Relaxed structures from a DFT study of In on Si's site next to interstitial H in Si (Fd-3m)

They can include metastable forms and reference structures, such as a clean host or a free molecule. Learned potentials proposed many of the starting structures, and made any amorphous part.

A periodic cell (HInSi255), relaxed in HSE06:
257
Lattice="-10.8781 10.8781 10.8781 10.8781 -10.8781 10.8781 10.8781 10.8781 -10.8781" pbc="T T T"
Si 9.517 9.519 -9.518
Si 10.883 8.165 -8.159
Si 8.158 10.877 -8.159
Si 9.529 6.812 -6.797
Si 9.518 12.235 -6.8
Si 5.442 5.443 -5.436
Si 10.879 5.442 -5.437
Si 8.159 8.162 -5.439
Si 10.877 10.877 -5.439
Si 8.157 13.595 -5.441
Si 9.519 4.081 -4.077
Si 6.8 6.803 -4.078
Si 12.237 6.801 -4.078
Si 9.515 9.522 -4.08
Si 6.78 12.239 -4.096
Si 4.076 14.956 -4.078
Si 4.081 4.13 -4.029
Si 5.442 2.723 -2.716
Si 10.879 2.721 -2.717
Si 8.158 5.441 -2.718
Si 13.596 5.435 -2.724
Si 2.717 5.472 -2.687
Si 5.436 8.161 -2.718
Si 10.875 8.16 -2.719
Si 2.72 10.879 -2.72
Si 8.129 10.879 -2.745
Si 5.435 13.598 -2.722
Si 2.718 16.294 -2.696
Si 4.081 1.361 -1.36
Si 14.956 1.36 -1.36
Si 20.393 1.36 -1.358
Si 1.362 4.078 -1.36
Si 6.8 4.081 -1.356
Si 12.237 4.081 -1.358
Si 17.678 4.075 -1.365
Si 9.516 6.802 -1.357
Si 14.956 6.792 -1.367
Si 1.361 9.52 -1.36
Si 6.794 9.52 -1.361
Si 4.078 12.238 -1.359
Si 9.474 12.243 -1.399
Si 6.79 14.962 -1.363
Si 4.076 17.678 -1.359
Si 9.529 1.362 -1.347
Si 4.079 6.821 -1.338
Si 1.359 14.943 -1.344
Si 5.439 0 -0.001
Si 10.883 0 0.006
Si 16.306 0.001 0.01
Si 21.754 -0.001 0
Si 2.72 2.718 -0.001
Si 8.159 2.72 0.003
Si 13.597 2.719 -0.001
Si 0.006 5.434 0
Si 5.436 5.441 0.002
Si 10.875 5.44 0.001
Si 16.32 5.431 -0.003
Si 13.565 8.14 -0.019
Si 2.718 8.173 0.014
Si 8.154 8.16 0.001
Si 0.003 10.879 -0.001
Si 5.437 10.88 0
Si 10.816 10.888 -0.05
Si 2.72 13.59 0.009
Si 8.148 13.605 -0.004
Si 0 16.316 0.003
Si 4.074 -1.355 1.358
Si 9.517 -1.359 1.36
Si 14.952 -1.361 1.364
Si 1.365 1.353 1.358
Si 6.797 1.359 1.36
Si 12.239 1.361 1.361
Si 17.676 1.359 1.361
Si -1.337 4.058 1.358
Si 4.077 4.078 1.36
Si 9.515 4.079 1.363
Si 14.958 4.075 1.358
Si 1.361 6.799 1.361
Si 6.794 6.798 1.361
Si 12.226 6.792 1.379
Si -1.353 9.516 1.357
Si 4.079 9.528 1.369
Si 9.509 9.522 1.363
Si 1.359 12.236 1.365
Si 6.795 12.241 1.358
Si -1.358 14.96 1.363
Si 4.077 14.958 1.361
Si 1.359 17.678 1.36
Si 5.427 -2.709 2.72
Si 10.876 -2.719 2.719
Si 16.317 -2.72 2.719
Si 2.718 -0.002 2.719
Si 8.158 0 2.718
Si 13.596 0 2.717
Si 0.013 2.706 2.721
Si 5.428 2.709 2.718
Si 10.877 2.719 2.718
Si 16.317 2.718 2.72
Si -2.681 5.403 2.725
Si 2.72 5.439 2.72
Si 8.129 5.414 2.72
Si 13.597 5.429 2.721
Si 10.816 8.109 2.729
Si 0.003 8.158 2.72
Si 5.437 8.159 2.721
Si -2.71 10.876 2.718
Si 2.719 10.884 2.726
Si 8.151 10.88 2.721
Si 0 13.599 2.721
Si 5.437 13.599 2.72
Si -2.702 16.337 2.722
Si 2.718 16.318 2.72
Si 4.078 -4.079 4.079
Si 9.515 -4.077 4.079
Si 14.959 -4.079 4.08
Si 1.361 -1.358 4.08
Si 6.798 -1.359 4.078
Si 12.243 -1.362 4.072
Si 17.675 -1.36 4.078
Si 4.073 1.355 4.08
Si 9.518 1.359 4.077
Si 14.951 1.361 4.074
Si -4.077 4.075 4.079
Si 1.36 4.079 4.079
Si 6.78 4.062 4.08
Si 12.233 4.076 4.083
Si -1.356 6.8 4.08
Si 4.078 6.8 4.079
Si 9.474 6.76 4.084
Si 14.956 6.789 4.077
Si -4.073 9.523 4.077
Si 1.359 9.524 4.077
Si 6.795 9.517 4.082
Si -1.358 12.241 4.082
Si 4.079 12.242 4.083
Si -4.053 14.982 4.076
Si 1.359 14.959 4.081
Si 12.088 9.348 4.226
Si 2.719 -2.721 5.438
Si 8.159 -2.717 5.437
Si 13.598 -2.72 5.437
Si 5.439 0 5.437
Si 10.891 0.002 5.425
Si 16.306 -0.001 5.428
Si 2.719 2.72 5.439
Si 8.157 2.718 5.436
Si 13.597 2.719 5.439
Si -5.437 5.436 5.44
Si 0.001 5.441 5.438
Si 5.435 5.437 5.439
Si 10.872 5.434 5.443
Si -2.718 8.161 5.44
Si 2.72 8.168 5.431
Si 8.148 8.155 5.446
Si 0 10.88 5.44
Si 5.437 10.879 5.44
Si -2.718 13.6 5.441
Si 2.718 13.599 5.44
Si 5.438 16.314 5.437
Si 13.599 8.111 5.484
Si -5.41 10.883 5.472
Si 10.824 10.856 5.492
Si 6.8 -4.084 6.794
Si 12.24 -4.079 6.797
Si 4.08 -1.361 6.794
Si 9.541 -1.361 6.776
Si 14.955 -1.359 6.797
Si 1.355 1.363 6.795
Si 6.801 1.359 6.794
Si 12.238 1.359 6.798
Si -1.363 4.082 6.794
Si 4.077 4.081 6.797
Si 9.515 4.075 6.802
Si -4.081 6.802 6.798
Si 1.359 6.814 6.785
Si 6.79 6.796 6.803
Si 12.238 6.763 6.83
Si -6.802 9.521 6.801
Si -1.358 9.522 6.801
Si 4.077 9.52 6.8
Si 9.472 9.516 6.844
Si -4.053 12.235 6.823
Si 1.359 12.24 6.8
Si 6.797 12.238 6.798
Si 4.079 14.956 6.797
Si 2.719 0.002 8.148
Si 8.198 0.006 8.122
Si 2.718 5.463 8.136
Si 8.161 -5.442 8.155
Si 5.442 -2.722 8.15
Si 10.884 -2.719 8.153
Si -0.006 2.723 8.153
Si 5.441 2.72 8.155
Si 10.88 2.719 8.16
Si -2.722 5.441 8.157
Si 8.156 5.438 8.16
Si -5.441 8.161 8.158
Si 0 8.162 8.157
Si 5.433 8.159 8.162
Si 10.874 8.154 8.162
Si -8.161 10.879 8.162
Si -2.702 10.881 8.178
Si 2.718 10.879 8.159
Si 8.127 10.88 8.188
Si 5.438 13.596 8.155
Si 9.531 -4.086 9.511
Si 6.862 -1.37 9.457
Si 1.348 -1.341 9.511
Si 4.078 1.358 9.508
Si 9.522 1.361 9.519
Si 1.36 4.111 9.483
Si 6.797 4.079 9.521
Si -1.362 6.803 9.515
Si 4.076 6.8 9.519
Si 9.516 6.796 9.522
Si -4.079 9.52 9.518
Si 1.359 9.519 9.519
Si 6.779 9.517 9.537
Si 12.234 9.517 9.519
Si 5.53 0.004 10.788
Si 2.721 2.765 10.83
Si 8.159 -8.16 10.88
Si 8.176 -2.728 10.869
Si 8.16 2.721 10.88
Si -5.445 5.443 10.878
Si -0.004 5.443 10.874
Si 5.436 5.439 10.88
Si -8.161 8.16 10.878
Si -2.722 8.161 10.878
Si 2.717 8.159 10.879
Si 8.156 8.158 10.88
Si 4.335 -1.564 12.032
Si 1.209 1.506 12.068
Si 6.861 -4.14 12.227
Si 6.805 1.358 12.242
Si -1.407 4.125 12.235
Si 4.076 4.082 12.241
Si -4.099 6.818 12.236
Si 1.356 6.799 12.236
Si 6.799 6.799 12.239
H 3.866 -0.558 13.034
Si 5.529 -2.808 13.602
Si -0.054 2.773 13.576
Si 5.468 2.752 13.602
Si 2.717 5.443 13.598
Si -2.751 5.469 13.599
In 2.39 0.269 13.867
Si -1.356 1.355 14.952
Si -4.081 4.079 14.957
Si 1.361 4.077 14.954
Si 4.194 1.501 15.098
Si -2.716 2.716 16.313
Si 0 5.438 16.313
Si 2.733 2.784 16.381
Si 1.361 1.357 17.675
Si -1.358 4.076 17.673
Si 0 2.716 19.035

A periodic cell (HInSi255), relaxed in DD-r2SCAN (8.5% exact exchange):
257
Lattice="-10.8755 10.8755 10.8755 10.8755 -10.8755 10.8755 10.8755 10.8755 -10.8755" pbc="T T T"
Si 10.874 10.874 -10.876
Si 9.516 9.516 -9.516
Si 10.881 8.163 -8.157
Si 8.156 10.874 -8.157
Si 9.528 6.81 -6.795
Si 6.796 9.516 -6.798
Si 9.517 12.232 -6.798
Si 5.441 5.441 -5.435
Si 10.877 5.44 -5.436
Si 8.158 8.159 -5.438
Si 8.156 13.591 -5.439
Si 9.518 4.08 -4.076
Si 6.799 6.801 -4.077
Si 12.235 6.799 -4.077
Si 9.513 9.519 -4.079
Si 6.779 12.235 -4.095
Si 4.076 14.952 -4.077
Si 4.081 4.128 -4.028
Si 5.441 2.721 -2.715
Si 10.877 2.72 -2.717
Si 8.157 5.439 -2.717
Si 13.594 5.431 -2.725
Si 2.718 5.47 -2.686
Si 5.436 8.158 -2.717
Si 10.873 8.158 -2.718
Si 2.72 10.875 -2.719
Si 8.128 10.876 -2.743
Si 5.434 13.594 -2.721
Si 2.718 16.291 -2.696
Si 4.08 1.36 -1.36
Si 14.953 1.359 -1.36
Si 20.389 1.359 -1.357
Si 1.362 4.076 -1.359
Si 6.799 4.079 -1.355
Si 12.235 4.079 -1.358
Si 17.675 4.073 -1.365
Si 9.515 6.8 -1.357
Si 14.954 6.787 -1.369
Si 1.362 9.517 -1.36
Si 6.793 9.517 -1.361
Si 4.077 12.234 -1.359
Si 9.474 12.239 -1.398
Si 6.789 14.958 -1.363
Si 4.075 17.673 -1.359
Si 9.528 1.361 -1.347
Si 4.078 6.818 -1.338
Si 1.359 14.94 -1.345
Si 5.438 0 -0.001
Si 10.881 -0.001 0.006
Si 16.302 0 0.01
Si 2.72 2.717 -0.001
Si 8.158 2.719 0.003
Si 13.594 2.718 -0.001
Si 0.007 5.432 0.001
Si 5.436 5.439 0.002
Si 10.873 5.438 0.001
Si 16.317 5.429 -0.003
Si 13.564 8.136 -0.021
Si 2.719 8.17 0.014
Si 8.153 8.158 0.001
Si 0.003 10.876 -0.001
Si 5.437 10.876 0.001
Si 10.816 10.884 -0.048
Si 2.72 13.586 0.009
Si 8.147 13.601 -0.004
Si 0.001 16.311 0.003
Si 4.074 -1.356 1.358
Si 9.516 -1.359 1.359
Si 14.949 -1.361 1.364
Si 1.365 1.352 1.357
Si 6.796 1.358 1.359
Si 12.237 1.36 1.361
Si 17.672 1.358 1.36
Si -1.337 4.056 1.358
Si 4.077 4.077 1.359
Si 9.513 4.078 1.363
Si 14.955 4.074 1.358
Si 1.362 6.797 1.361
Si 6.793 6.795 1.361
Si 12.225 6.79 1.377
Si -1.353 9.513 1.356
Si 4.079 9.525 1.368
Si 9.508 9.519 1.362
Si 1.359 12.232 1.365
Si 6.794 12.238 1.358
Si -1.358 14.956 1.363
Si 4.077 14.954 1.361
Si 1.36 17.673 1.36
Si 5.427 -2.709 2.719
Si 10.874 -2.719 2.718
Si 16.313 -2.72 2.719
Si 2.718 -0.003 2.719
Si 8.156 0 2.718
Si 13.593 0 2.717
Si 0.013 2.705 2.72
Si 5.427 2.708 2.718
Si 10.875 2.718 2.718
Si 16.314 2.717 2.719
Si -2.68 5.402 2.724
Si 2.72 5.437 2.719
Si 8.128 5.413 2.72
Si 13.595 5.428 2.72
Si 10.816 8.108 2.728
Si 0.003 8.156 2.719
Si 5.437 8.157 2.72
Si -2.709 10.874 2.717
Si 2.719 10.881 2.725
Si 8.15 10.877 2.72
Si 0.001 13.595 2.72
Si 5.436 13.595 2.719
Si -2.7 16.332 2.721
Si 2.718 16.313 2.719
Si 4.078 -4.079 4.078
Si 9.513 -4.077 4.078
Si 14.956 -4.079 4.079
Si 1.362 -1.358 4.079
Si 6.797 -1.359 4.077
Si 12.24 -1.362 4.072
Si 4.073 1.354 4.079
Si 9.517 1.358 4.076
Si 14.948 1.36 4.073
Si -4.076 4.073 4.078
Si 1.361 4.078 4.078
Si 6.779 4.062 4.079
Si 12.231 4.074 4.082
Si -1.355 6.797 4.079
Si 4.077 6.797 4.078
Si 9.474 6.759 4.082
Si 14.953 6.787 4.076
Si -4.072 9.521 4.076
Si 1.359 9.521 4.076
Si 6.794 9.514 4.081
Si -1.357 12.237 4.081
Si 4.078 12.238 4.082
Si -4.052 14.978 4.075
Si 1.359 14.955 4.08
Si 12.088 9.35 4.222
Si 2.719 -2.72 5.437
Si 8.158 -2.717 5.436
Si 13.596 -2.72 5.436
Si -0.001 -0.001 5.437
Si 5.439 0 5.436
Si 10.888 0.001 5.424
Si 16.303 -0.002 5.427
Si 2.718 2.719 5.437
Si 8.156 2.717 5.435
Si 13.594 2.718 5.438
Si -5.435 5.434 5.438
Si 0.002 5.439 5.437
Si 5.434 5.435 5.437
Si 10.87 5.432 5.441
Si -2.717 8.158 5.439
Si 2.72 8.165 5.43
Si 8.147 8.152 5.445
Si 0.001 10.877 5.439
Si 5.436 10.876 5.439
Si -2.716 13.596 5.44
Si 2.718 13.595 5.438
Si 5.437 16.31 5.435
Si 13.596 8.11 5.482
Si -5.409 10.88 5.471
Si 10.823 10.854 5.49
Si 6.8 -4.084 6.792
Si 12.238 -4.078 6.795
Si 4.08 -1.361 6.793
Si 9.539 -1.361 6.776
Si 14.952 -1.36 6.796
Si 1.355 1.363 6.794
Si 6.8 1.359 6.792
Si 12.236 1.359 6.797
Si -1.362 4.081 6.792
Si 4.076 4.079 6.796
Si 9.513 4.073 6.8
Si -4.08 6.8 6.796
Si 1.359 6.812 6.783
Si 6.789 6.794 6.802
Si 12.236 6.762 6.828
Si -6.8 9.518 6.799
Si -1.358 9.519 6.8
Si 4.077 9.517 6.798
Si 9.471 9.513 6.842
Si -4.052 12.231 6.821
Si 1.359 12.236 6.799
Si 6.796 12.234 6.797
Si 4.078 14.951 6.795
Si 5.442 -2.722 8.148
Si 2.719 0.001 8.147
Si 8.195 0.005 8.121
Si 2.718 5.46 8.134
Si 8.16 -5.441 8.153
Si 10.882 -2.719 8.151
Si -0.005 2.722 8.151
Si 5.44 2.719 8.153
Si 10.878 2.718 8.158
Si -2.721 5.439 8.155
Si 8.155 5.436 8.158
Si -5.44 8.158 8.156
Si 0.001 8.159 8.155
Si 5.433 8.157 8.16
Si 10.872 8.152 8.161
Si -8.159 10.876 8.16
Si -2.7 10.878 8.176
Si 2.718 10.875 8.157
Si 8.127 10.877 8.186
Si 5.437 13.592 8.154
Si 9.529 -4.086 9.509
Si 6.859 -1.37 9.456
Si 1.349 -1.342 9.509
Si 4.077 1.357 9.506
Si 9.52 1.36 9.516
Si 1.361 4.109 9.481
Si 6.796 4.077 9.519
Si -1.361 6.801 9.513
Si 4.075 6.797 9.516
Si 9.514 6.794 9.52
Si -4.077 9.517 9.516
Si 1.36 9.516 9.517
Si 6.779 9.514 9.534
Si 12.232 9.514 9.516
Si 5.527 0.004 10.788
Si 2.72 2.762 10.829
Si 8.158 -8.159 10.877
Si 8.175 -2.728 10.867
Si 8.158 2.72 10.877
Si -5.443 5.441 10.876
Si -0.003 5.442 10.871
Si 5.436 5.437 10.877
Si -8.159 8.157 10.875
Si -2.721 8.159 10.875
Si 2.717 8.156 10.876
Si 8.154 8.156 10.878
Si 4.333 -1.566 12.028
Si 1.213 1.503 12.069
Si 6.859 -4.139 12.224
Si 6.804 1.357 12.24
Si -1.405 4.123 12.232
Si 4.075 4.08 12.237
Si -4.097 6.815 12.233
Si 1.356 6.797 12.233
Si 6.798 6.797 12.236
H 3.839 -0.572 13.021
Si 5.527 -2.807 13.599
Si -0.053 2.771 13.573
Si 5.467 2.752 13.599
Si 2.717 5.441 13.595
Si -2.749 5.467 13.596
In 2.393 0.273 13.868
Si -1.356 1.354 14.949
Si -4.079 4.078 14.953
Si 1.36 4.077 14.951
Si 4.195 1.501 15.095
Si -2.716 2.715 16.31
Si 0.001 5.436 16.31
Si 2.732 2.782 16.377
Si 1.36 1.356 17.671
Si -1.357 4.075 17.669
Si 0.001 2.715 19.031

A periodic cell (HInSi255), relaxed in r2SCAN:
257
Lattice="-10.8885 10.8885 10.8885 10.8885 -10.8885 10.8885 10.8885 10.8885 -10.8885" pbc="T T T"
Si 10.887 10.887 -10.889
Si 9.527 9.527 -9.527
Si 10.895 8.173 -8.167
Si 8.166 10.887 -8.166
Si 9.539 6.818 -6.803
Si 6.804 9.527 -6.806
Si 5.448 5.448 -5.442
Si 10.89 5.446 -5.443
Si 8.168 8.169 -5.444
Si 8.165 13.607 -5.446
Si 9.529 4.085 -4.081
Si 6.807 6.809 -4.082
Si 12.249 6.807 -4.082
Si 9.524 9.53 -4.084
Si 6.787 12.25 -4.1
Si 4.081 14.97 -4.082
Si 4.085 4.133 -4.033
Si 5.448 2.725 -2.718
Si 10.89 2.723 -2.72
Si 8.166 5.445 -2.721
Si 13.61 5.437 -2.729
Si 2.721 5.477 -2.689
Si 5.442 8.168 -2.721
Si 10.886 8.167 -2.722
Si 2.723 10.888 -2.723
Si 8.138 10.889 -2.747
Si 5.441 13.61 -2.725
Si 2.721 16.31 -2.699
Si 4.085 1.362 -1.361
Si 14.971 1.36 -1.361
Si 20.413 1.36 -1.359
Si 1.364 4.081 -1.361
Si 6.807 4.084 -1.357
Si 12.249 4.084 -1.359
Si 17.696 4.077 -1.367
Si 9.526 6.808 -1.358
Si 14.972 6.795 -1.371
Si 1.363 9.528 -1.361
Si 6.802 9.529 -1.363
Si 4.082 12.249 -1.361
Si 9.485 12.253 -1.399
Si 6.798 14.976 -1.364
Si 4.08 17.694 -1.361
Si 9.539 1.363 -1.348
Si 4.083 6.826 -1.34
Si 1.361 14.957 -1.346
Si 5.444 0 -0.001
Si 10.895 -0.001 0.006
Si 16.322 0 0.01
Si 2.724 2.72 -0.001
Si 8.168 2.722 0.003
Si 13.61 2.721 -0.001
Si 0.007 5.439 0.001
Si 5.442 5.445 0.002
Si 10.886 5.445 0.001
Si 16.337 5.435 -0.003
Si 13.581 8.144 -0.022
Si 2.722 8.18 0.014
Si 8.162 8.167 0.001
Si 0.003 10.889 -0.001
Si 5.443 10.889 0.001
Si 10.829 10.897 -0.048
Si 2.723 13.602 0.009
Si 8.156 13.617 -0.004
Si 0.001 16.331 0.003
Si 4.079 -1.357 1.359
Si 9.527 -1.361 1.361
Si 14.967 -1.363 1.365
Si 1.367 1.354 1.359
Si 6.804 1.36 1.361
Si 12.252 1.361 1.363
Si 17.693 1.359 1.362
Si -1.338 4.061 1.36
Si 4.082 4.082 1.361
Si 9.524 4.083 1.364
Si 14.973 4.079 1.359
Si 1.363 6.805 1.362
Si 6.802 6.804 1.362
Si 12.24 6.798 1.379
Si -1.354 9.524 1.358
Si 4.084 9.536 1.37
Si 9.519 9.53 1.364
Si 1.361 12.247 1.366
Si 6.802 12.252 1.36
Si -1.359 14.974 1.364
Si 4.082 14.972 1.362
Si 1.361 17.694 1.361
Si 5.433 -2.712 2.723
Si 10.887 -2.722 2.721
Si 16.333 -2.723 2.722
Si 2.721 -0.002 2.722
Si 8.166 0 2.721
Si 13.61 0 2.72
Si 0.013 2.708 2.724
Si 5.434 2.711 2.721
Si 10.888 2.721 2.721
Si 16.333 2.72 2.722
Si -2.684 5.408 2.727
Si 2.723 5.443 2.722
Si 8.138 5.419 2.723
Si 13.611 5.434 2.723
Si 10.829 8.118 2.731
Si 0.003 8.165 2.723
Si 5.443 8.167 2.723
Si -2.712 10.886 2.72
Si 2.722 10.894 2.728
Si 8.159 10.89 2.724
Si 0.001 13.611 2.724
Si 5.443 13.612 2.723
Si 2.721 16.333 2.722
Si -2.703 16.352 2.724
Si 4.082 -4.084 4.083
Si 9.525 -4.081 4.083
Si 14.974 -4.084 4.084
Si 1.363 -1.359 4.083
Si 6.805 -1.36 4.082
Si 12.255 -1.363 4.077
Si -1.36 1.358 4.082
Si 4.078 1.356 4.083
Si 9.528 1.36 4.081
Si 14.966 1.361 4.078
Si -4.08 4.078 4.083
Si 1.362 4.083 4.083
Si 6.787 4.066 4.084
Si 12.245 4.079 4.086
Si -1.357 6.805 4.084
Si 4.082 6.805 4.083
Si 9.485 6.767 4.087
Si 14.97 6.795 4.081
Si -4.076 9.532 4.081
Si 1.361 9.532 4.081
Si 6.802 9.526 4.086
Si -1.359 12.252 4.086
Si 4.083 12.253 4.086
Si -4.056 14.996 4.08
Si 1.361 14.973 4.084
Si 12.101 9.36 4.228
Si 2.722 -2.724 5.443
Si 8.168 -2.72 5.442
Si 13.612 -2.723 5.443
Si -0.001 -0.001 5.444
Si 5.445 0 5.442
Si 10.901 0.001 5.431
Si 16.322 -0.001 5.434
Si 2.722 2.722 5.444
Si 8.165 2.72 5.441
Si 13.61 2.721 5.445
Si -5.442 5.441 5.445
Si 0.002 5.446 5.443
Si 5.441 5.442 5.444
Si 10.883 5.438 5.448
Si -2.72 8.168 5.445
Si 2.723 8.175 5.436
Si 0.001 10.89 5.445
Si 5.443 10.889 5.446
Si -2.72 13.612 5.446
Si 2.721 13.611 5.445
Si 5.443 16.329 5.442
Si 13.612 8.12 5.488
Si 8.156 8.162 5.451
Si -5.414 10.893 5.477
Si 10.835 10.867 5.497
Si 6.808 -4.089 6.8
Si 12.252 -4.083 6.804
Si 4.085 -1.363 6.801
Si 9.55 -1.363 6.784
Si 14.97 -1.361 6.804
Si 1.357 1.364 6.802
Si 6.808 1.36 6.801
Si 12.251 1.36 6.805
Si -1.364 4.086 6.801
Si 4.081 4.084 6.804
Si 9.524 4.078 6.808
Si -4.085 6.808 6.804
Si 1.361 6.82 6.791
Si 6.798 6.802 6.81
Si 12.251 6.77 6.836
Si -6.808 9.53 6.807
Si -1.359 9.53 6.808
Si 4.082 9.528 6.806
Si -4.056 12.246 6.83
Si 6.804 12.248 6.805
Si 1.361 12.25 6.807
Si 4.083 14.969 6.803
Si 9.482 9.525 6.851
Si 8.205 0.005 8.131
Si 2.721 5.467 8.144
Si 8.17 -5.448 8.163
Si 5.448 -2.726 8.157
Si 10.895 -2.722 8.161
Si 2.722 0.001 8.156
Si -0.005 2.725 8.161
Si 5.447 2.722 8.163
Si 10.891 2.721 8.168
Si -2.724 5.446 8.165
Si 8.164 5.442 8.168
Si -5.446 8.168 8.166
Si 0.001 8.169 8.164
Si 5.439 8.166 8.17
Si 10.885 8.161 8.17
Si -8.168 10.889 8.17
Si -2.703 10.891 8.186
Si 2.721 10.888 8.167
Si 8.136 10.89 8.196
Si 5.443 13.608 8.163
Si 9.54 -4.091 9.52
Si 6.867 -1.372 9.467
Si 1.351 -1.344 9.52
Si 4.082 1.359 9.518
Si 9.532 1.362 9.528
Si 1.363 4.114 9.492
Si 6.804 4.082 9.53
Si -1.363 6.809 9.524
Si 4.08 6.806 9.528
Si 9.526 6.802 9.532
Si -4.082 9.529 9.527
Si 1.361 9.528 9.528
Si 6.787 9.526 9.546
Si 12.246 9.526 9.528
Si 5.533 0.004 10.801
Si 2.724 2.766 10.842
Si 8.168 -8.169 10.89
Si 8.185 -2.731 10.88
Si 8.168 2.723 10.89
Si -5.449 5.448 10.889
Si -0.003 5.448 10.884
Si 5.442 5.444 10.89
Si -8.168 8.167 10.888
Si -2.724 8.168 10.888
Si 2.72 8.166 10.889
Si 8.164 8.166 10.891
Si 4.339 -1.57 12.041
Si 1.213 1.506 12.083
Si 6.867 -4.144 12.239
Si -1.407 4.128 12.247
Si -4.102 6.823 12.248
Si 1.358 6.805 12.248
Si 6.812 1.358 12.254
Si 4.08 4.085 12.252
Si 6.806 6.805 12.251
H 3.834 -0.577 13.035
Si 5.533 -2.81 13.615
Si -0.053 2.775 13.589
Si 5.474 2.755 13.615
Si 2.72 5.447 13.611
Si -2.752 5.473 13.612
In 2.394 0.277 13.888
Si -1.358 1.356 14.967
Si -4.084 4.083 14.971
Si 1.362 4.082 14.968
Si 4.202 1.504 15.114
Si -2.719 2.718 16.329
Si 0.001 5.443 16.329
Si 2.735 2.786 16.396
Si 1.362 1.358 17.692
Si -1.358 4.079 17.69
Si 0.001 2.718 19.054
